Relaxed structures from a DFT study of the etch step CH3Cl(g) → CH3 (on 1 O) + Cl (on 1 Mg) (CH3Cl breaking its C-Cl bond) on bare MgO(100)

They can include metastable forms, forms that only their symmetry keeps from distorting, and reference structures, such as a clean host or a free molecule. Many lattices were held, and may come from another functional. Learned potentials proposed many of the starting structures, and made any amorphous part.

A slab (1 C, 1 Cl, 3 H, 48 Mg and 48 O atoms), relaxed in r2SCAN+rVV10 with the first 32 atoms held:
101
Lattice="11.8655 0 0 0 11.8655 0 0 0 22.5" pbc="T T F"
O 1.464 1.476 6
O 4.431 1.476 6
O 7.397 1.476 6
O 10.364 1.476 6
Mg 2.948 2.96 6.04
Mg 5.915 2.96 6.04
Mg 8.881 2.96 6.04
Mg 11.847 2.96 6.04
O 1.464 4.442 6
O 4.431 4.442 6
O 7.397 4.442 6
O 10.364 4.442 6
Mg 2.948 5.926 6.04
Mg 5.915 5.926 6.04
Mg 8.881 5.926 6.04
Mg 11.847 5.926 6.04
O 1.464 7.408 6
O 4.431 7.408 6
O 7.397 7.408 6
O 10.364 7.408 6
Mg 2.948 8.892 6.04
Mg 5.915 8.892 6.04
Mg 8.881 8.892 6.04
Mg 11.847 8.892 6.04
O 1.464 10.375 6
O 4.431 10.375 6
O 7.397 10.375 6
O 10.364 10.375 6
Mg 2.948 11.859 6.04
Mg 5.915 11.859 6.04
Mg 8.881 11.859 6.04
Mg 11.847 11.859 6.04
Mg 1.466 1.476 8.111
Mg 4.433 1.475 8.114
Mg 7.4 1.48 8.12
Mg 10.359 1.477 8.118
O 2.947 2.959 8.115
O 5.911 2.959 8.113
O 8.883 2.959 8.124
O 11.849 2.959 8.112
Mg 1.465 4.443 8.112
Mg 4.433 4.444 8.114
Mg 7.4 4.438 8.12
Mg 10.359 4.441 8.119
O 2.947 5.925 8.115
O 5.913 5.927 8.113
O 8.881 5.926 8.116
O 11.848 5.926 8.113
Mg 1.465 7.41 8.113
Mg 4.432 7.408 8.114
Mg 7.397 7.409 8.115
Mg 10.362 7.408 8.114
O 2.948 8.892 8.114
O 5.914 8.892 8.114
O 8.881 8.892 8.114
O 11.847 8.892 8.115
Mg 1.465 10.374 8.112
Mg 4.433 10.376 8.114
Mg 7.397 10.375 8.114
Mg 10.363 10.376 8.114
O 2.947 11.858 8.115
O 5.913 11.857 8.113
O 8.881 11.857 8.115
O 11.849 11.857 8.112
O 1.465 1.475 10.235
O 4.428 1.476 10.231
O 7.389 1.47 10.222
O 10.377 1.469 10.228
Mg 2.949 2.959 10.187
Mg 5.916 2.96 10.185
Mg 8.876 2.957 10.246
Mg 11.852 2.958 10.167
O 1.464 4.442 10.236
O 4.428 4.442 10.23
O 7.39 4.448 10.224
O 10.374 4.447 10.235
Mg 2.95 5.926 10.187
Mg 5.914 5.925 10.187
Mg 8.879 5.924 10.19
Mg 11.846 5.929 10.18
O 1.465 7.408 10.231
O 4.43 7.409 10.231
O 7.397 7.409 10.23
O 10.364 7.409 10.232
Mg 2.948 8.892 10.187
Mg 5.916 8.892 10.188
Mg 8.879 8.892 10.187
Mg 11.847 8.892 10.187
O 1.465 10.375 10.231
O 4.431 10.375 10.231
O 7.398 10.374 10.23
O 10.364 10.373 10.231
Mg 2.95 11.858 10.187
Mg 5.915 11.859 10.187
Mg 8.88 11.861 10.19
Mg 11.847 11.854 10.177
H 11.167 2.029 12.842
H 11.098 3.823 12.765
Cl 8.971 2.857 13.036
C 10.74 2.931 13.278
H 10.934 2.984 14.346

A slab (1 C, 1 Cl, 3 H, 48 Mg and 48 O atoms), relaxed in r2SCAN+rVV10 with the first 32 atoms held:
101
Lattice="11.8655 0 0 0 11.8655 0 0 0 22.5" pbc="T T F"
O 1.464 1.476 6
O 4.431 1.476 6
O 7.397 1.476 6
O 10.364 1.476 6
Mg 2.948 2.96 6.04
Mg 5.915 2.96 6.04
Mg 8.881 2.96 6.04
Mg 11.847 2.96 6.04
O 1.464 4.442 6
O 4.431 4.442 6
O 7.397 4.442 6
O 10.364 4.442 6
Mg 2.948 5.926 6.04
Mg 5.915 5.926 6.04
Mg 8.881 5.926 6.04
Mg 11.847 5.926 6.04
O 1.464 7.408 6
O 4.431 7.408 6
O 7.397 7.408 6
O 10.364 7.408 6
Mg 2.948 8.892 6.04
Mg 5.915 8.892 6.04
Mg 8.881 8.892 6.04
Mg 11.847 8.892 6.04
O 1.464 10.375 6
O 4.431 10.375 6
O 7.397 10.375 6
O 10.364 10.375 6
Mg 2.948 11.859 6.04
Mg 5.915 11.859 6.04
Mg 8.881 11.859 6.04
Mg 11.847 11.859 6.04
Mg 1.45 4.426 8.025
Mg 1.441 1.487 8.147
Mg 4.437 1.464 8.112
Mg 7.406 1.474 8.116
Mg 10.37 1.481 8.121
O 0.01 2.986 8.137
O 2.93 2.989 8.144
O 5.906 2.959 8.112
O 8.877 2.963 8.111
Mg 4.439 4.439 8.122
Mg 7.407 4.436 8.114
Mg 10.376 4.417 8.147
O 0.012 5.906 8.144
O 2.926 5.903 8.137
O 5.908 5.926 8.114
O 8.885 5.927 8.112
Mg 1.461 7.417 8.122
Mg 4.444 7.421 8.105
Mg 7.402 7.411 8.115
Mg 10.353 7.414 8.113
O 2.949 8.885 8.114
O 5.913 8.891 8.109
O 8.879 8.889 8.11
O 11.847 8.884 8.113
Mg 1.459 10.384 8.114
Mg 4.432 10.38 8.114
Mg 7.399 10.376 8.109
Mg 10.361 10.385 8.116
O 8.869 11.846 8.098
O 2.95 11.861 8.113
O 5.911 11.855 8.11
O 11.852 11.854 8.111
O 10.316 1.428 10.142
O 1.489 1.483 10.213
O 4.446 1.466 10.221
O 7.385 1.472 10.218
Mg 3.004 2.881 10.201
Mg 8.884 2.942 10.221
Mg 5.934 2.952 10.19
O 4.415 4.442 10.23
O 7.393 4.439 10.223
O 10.372 4.464 10.216
Mg 5.935 5.922 10.191
Mg 8.873 5.917 10.192
Mg 3.025 6.002 10.172
Mg 11.77 5.982 10.2
O 1.465 7.391 10.23
O 4.446 7.422 10.225
O 7.397 7.406 10.222
O 10.354 7.423 10.219
Mg 2.946 8.913 10.191
Mg 5.922 8.899 10.191
Mg 8.877 8.898 10.189
Mg 11.842 8.912 10.187
O 1.463 10.37 10.224
O 4.429 10.373 10.228
O 7.394 10.371 10.22
O 10.361 10.363 10.221
Mg 2.942 11.849 10.193
Mg 5.92 11.854 10.189
Mg 8.877 11.854 10.186
Mg 11.831 11.862 10.223
Mg 11.729 2.838 10.524
O 1.515 4.492 10.619
C 1.741 4.722 12.035
H 2.505 5.501 12.222
H 2.064 3.807 12.543
H 0.82 5.026 12.543
Cl 11.456 2.542 12.871

A slab (1 C, 1 Cl, 3 H, 48 Mg and 48 O atoms), relaxed in r2SCAN+rVV10 with the first 32 atoms held:
101
Lattice="11.8655 0 0 0 11.8655 0 0 0 22.5" pbc="T T F"
O 1.464 1.476 6
O 4.431 1.476 6
O 7.397 1.476 6
O 10.364 1.476 6
Mg 2.948 2.96 6.04
Mg 5.915 2.96 6.04
Mg 8.881 2.96 6.04
Mg 11.847 2.96 6.04
O 1.464 4.442 6
O 4.431 4.442 6
O 7.397 4.442 6
O 10.364 4.442 6
Mg 2.948 5.926 6.04
Mg 5.915 5.926 6.04
Mg 8.881 5.926 6.04
Mg 11.847 5.926 6.04
O 1.464 7.408 6
O 4.431 7.408 6
O 7.397 7.408 6
O 10.364 7.408 6
Mg 2.948 8.892 6.04
Mg 5.915 8.892 6.04
Mg 8.881 8.892 6.04
Mg 11.847 8.892 6.04
O 1.464 10.375 6
O 4.431 10.375 6
O 7.397 10.375 6
O 10.364 10.375 6
Mg 2.948 11.859 6.04
Mg 5.915 11.859 6.04
Mg 8.881 11.859 6.04
Mg 11.847 11.859 6.04
Mg 1.459 1.475 8.119
Mg 4.432 1.477 8.112
Mg 7.399 1.477 8.113
Mg 10.366 1.472 8.119
O 2.949 2.959 8.113
O 5.913 2.959 8.115
O 8.879 2.961 8.113
O 11.848 2.96 8.115
Mg 1.463 4.441 8.114
Mg 4.432 4.444 8.113
Mg 7.398 4.442 8.114
Mg 10.364 4.442 8.115
O 2.948 5.925 8.115
O 5.914 5.925 8.114
O 8.88 5.925 8.114
O 11.848 5.925 8.114
Mg 1.463 7.41 8.114
Mg 4.432 7.407 8.113
Mg 7.399 7.41 8.114
Mg 10.363 7.409 8.115
O 2.95 8.891 8.113
O 5.913 8.892 8.115
O 8.879 8.89 8.113
O 11.848 8.89 8.115
Mg 1.459 10.377 8.119
Mg 4.432 10.375 8.112
Mg 7.399 10.374 8.114
Mg 10.366 10.379 8.119
O 2.949 11.858 8.113
O 5.913 11.858 8.115
O 8.877 11.858 8.112
O 11.849 11.858 8.124
O 1.475 1.48 10.235
O 4.43 1.475 10.235
O 7.394 1.475 10.23
O 10.355 1.482 10.222
Mg 2.947 2.962 10.181
Mg 5.917 2.959 10.187
Mg 8.88 2.958 10.186
Mg 11.845 2.957 10.19
O 1.465 4.443 10.232
O 4.431 4.442 10.231
O 7.397 4.443 10.231
O 10.364 4.443 10.23
Mg 2.948 5.925 10.187
Mg 5.914 5.925 10.187
Mg 8.882 5.926 10.188
Mg 11.845 5.925 10.187
O 1.465 7.407 10.231
O 4.432 7.408 10.23
O 7.397 7.408 10.231
O 10.364 7.408 10.23
Mg 2.948 8.887 10.178
Mg 5.917 8.892 10.187
Mg 8.881 8.893 10.187
Mg 11.845 8.894 10.189
O 1.475 10.368 10.233
O 4.43 10.374 10.235
O 7.394 10.376 10.23
O 10.355 10.369 10.219
Mg 2.952 11.858 10.169
Mg 5.915 11.858 10.186
Mg 8.881 11.859 10.183
Mg 11.839 11.858 10.246
H 2.193 0.798 12.837
H 2.142 10.869 12.825
Cl 0.002 11.826 13.022
C 1.767 11.774 13.3
H 1.942 11.764 14.373

A slab (1 C, 1 Cl, 3 H, 48 Mg and 48 O atoms), relaxed in r2SCAN+rVV10 with the first 32 atoms held:
101
Lattice="11.8655 0 0 0 11.8655 0 0 0 22.5" pbc="T T F"
O 1.464 1.476 6
O 4.431 1.476 6
O 7.397 1.476 6
O 10.364 1.476 6
Mg 2.948 2.96 6.04
Mg 5.915 2.96 6.04
Mg 8.881 2.96 6.04
Mg 11.847 2.96 6.04
O 1.464 4.442 6
O 4.431 4.442 6
O 7.397 4.442 6
O 10.364 4.442 6
Mg 2.948 5.926 6.04
Mg 5.915 5.926 6.04
Mg 8.881 5.926 6.04
Mg 11.847 5.926 6.04
O 1.464 7.408 6
O 4.431 7.408 6
O 7.397 7.408 6
O 10.364 7.408 6
Mg 2.948 8.892 6.04
Mg 5.915 8.892 6.04
Mg 8.881 8.892 6.04
Mg 11.847 8.892 6.04
O 1.464 10.375 6
O 4.431 10.375 6
O 7.397 10.375 6
O 10.364 10.375 6
Mg 2.948 11.859 6.04
Mg 5.915 11.859 6.04
Mg 8.881 11.859 6.04
Mg 11.847 11.859 6.04
Mg 1.461 1.475 8.118
Mg 4.431 1.477 8.113
Mg 7.399 1.477 8.115
Mg 10.366 1.473 8.12
O 2.95 2.96 8.112
O 5.914 2.959 8.114
O 8.88 2.96 8.114
O 11.846 2.96 8.114
Mg 1.464 4.44 8.114
Mg 4.431 4.442 8.114
Mg 7.398 4.441 8.114
Mg 10.364 4.441 8.115
O 2.948 5.926 8.115
O 5.914 5.926 8.115
O 8.88 5.925 8.114
O 11.848 5.926 8.114
Mg 1.464 7.409 8.113
Mg 4.432 7.407 8.113
Mg 7.398 7.409 8.114
Mg 10.362 7.407 8.113
O 2.948 8.892 8.114
O 5.912 8.891 8.115
O 8.879 8.889 8.112
O 11.849 8.89 8.114
Mg 1.46 10.378 8.119
Mg 4.432 10.376 8.113
Mg 7.398 10.375 8.113
Mg 10.366 10.38 8.118
O 2.949 11.855 8.114
O 5.913 11.858 8.114
O 8.878 11.858 8.114
O 11.849 11.857 8.124
Mg 2.951 -0.001 10.177
O 1.475 1.48 10.218
O 4.433 1.476 10.231
O 7.395 1.474 10.231
O 10.356 1.482 10.229
Mg 2.946 2.958 10.186
Mg 5.916 2.958 10.187
Mg 8.88 2.958 10.189
Mg 11.849 2.957 10.19
O 1.465 4.444 10.231
O 4.431 4.442 10.231
O 7.397 4.443 10.231
O 10.364 4.443 10.231
Mg 2.948 5.923 10.187
Mg 5.914 5.924 10.187
Mg 8.882 5.924 10.187
Mg 11.845 5.923 10.187
O 1.465 7.409 10.234
O 4.431 7.408 10.232
O 7.397 7.408 10.231
O 10.364 7.406 10.23
Mg 2.952 8.886 10.178
Mg 5.917 8.892 10.187
Mg 8.88 8.893 10.185
Mg 11.84 8.89 10.179
O 1.472 10.367 10.248
O 4.43 10.374 10.235
O 7.395 10.375 10.23
O 10.357 10.365 10.215
Mg 5.915 11.858 10.186
Mg 8.883 11.856 10.188
Mg 11.84 11.863 10.245
H 1.554 10.387 12.601
Cl 11.733 0.095 13.032
C 1.192 10.856 13.518
H 1.968 11.45 13.995
H 0.784 10.124 14.21

A slab (1 C, 1 Cl, 3 H, 48 Mg and 48 O atoms), relaxed in r2SCAN+rVV10 with the first 32 atoms held:
101
Lattice="11.8655 0 0 0 11.8655 0 0 0 22.5" pbc="T T F"
O 1.464 1.476 6
O 4.431 1.476 6
O 7.397 1.476 6
O 10.364 1.476 6
Mg 2.948 2.96 6.04
Mg 5.915 2.96 6.04
Mg 8.881 2.96 6.04
Mg 11.847 2.96 6.04
O 1.464 4.442 6
O 4.431 4.442 6
O 7.397 4.442 6
O 10.364 4.442 6
Mg 2.948 5.926 6.04
Mg 5.915 5.926 6.04
Mg 8.881 5.926 6.04
Mg 11.847 5.926 6.04
O 1.464 7.408 6
O 4.431 7.408 6
O 7.397 7.408 6
O 10.364 7.408 6
Mg 2.948 8.892 6.04
Mg 5.915 8.892 6.04
Mg 8.881 8.892 6.04
Mg 11.847 8.892 6.04
O 1.464 10.375 6
O 4.431 10.375 6
O 7.397 10.375 6
O 10.364 10.375 6
Mg 2.948 11.859 6.04
Mg 5.915 11.859 6.04
Mg 8.881 11.859 6.04
Mg 11.847 11.859 6.04
Mg 1.46 1.475 8.119
Mg 4.432 1.476 8.112
Mg 7.399 1.477 8.113
Mg 10.366 1.472 8.119
O 2.949 2.96 8.113
O 5.913 2.959 8.115
O 8.879 2.961 8.113
O 11.848 2.96 8.115
Mg 1.463 4.441 8.114
Mg 4.432 4.444 8.113
Mg 7.398 4.442 8.114
Mg 10.364 4.442 8.115
O 2.948 5.925 8.115
O 5.914 5.925 8.114
O 8.88 5.925 8.115
O 11.848 5.926 8.114
Mg 1.463 7.41 8.114
Mg 4.432 7.407 8.113
Mg 7.399 7.41 8.114
Mg 10.364 7.409 8.115
O 2.95 8.891 8.113
O 5.913 8.892 8.115
O 8.879 8.89 8.113
O 11.848 8.891 8.115
Mg 1.46 10.377 8.119
Mg 4.432 10.375 8.111
Mg 7.399 10.374 8.113
Mg 10.366 10.379 8.119
O 2.95 11.858 8.112
O 5.913 11.858 8.115
O 8.877 11.858 8.112
O 11.849 11.858 8.124
O 1.475 1.481 10.234
O 4.43 1.475 10.236
O 7.394 1.475 10.23
O 10.355 1.482 10.222
Mg 2.947 2.962 10.18
Mg 5.917 2.959 10.187
Mg 8.88 2.958 10.187
Mg 11.845 2.957 10.19
O 1.465 4.443 10.232
O 4.431 4.442 10.231
O 7.397 4.443 10.231
O 10.364 4.443 10.23
Mg 2.948 5.925 10.187
Mg 5.914 5.925 10.187
Mg 8.882 5.926 10.188
Mg 11.845 5.926 10.187
O 1.465 7.407 10.232
O 4.432 7.408 10.231
O 7.397 7.408 10.231
O 10.364 7.408 10.23
Mg 2.948 8.887 10.179
Mg 5.917 8.892 10.187
Mg 8.881 8.893 10.187
Mg 11.846 8.894 10.19
O 1.476 10.369 10.233
O 4.431 10.375 10.235
O 7.395 10.376 10.23
O 10.355 10.369 10.221
Mg 2.952 11.857 10.169
Mg 5.915 11.858 10.187
Mg 8.881 11.859 10.183
Mg 11.84 11.858 10.245
H 2.198 0.842 12.813
H 2.163 10.913 12.868
Cl 0.013 11.859 13.025
C 1.777 11.831 13.307
H 1.949 11.863 14.38
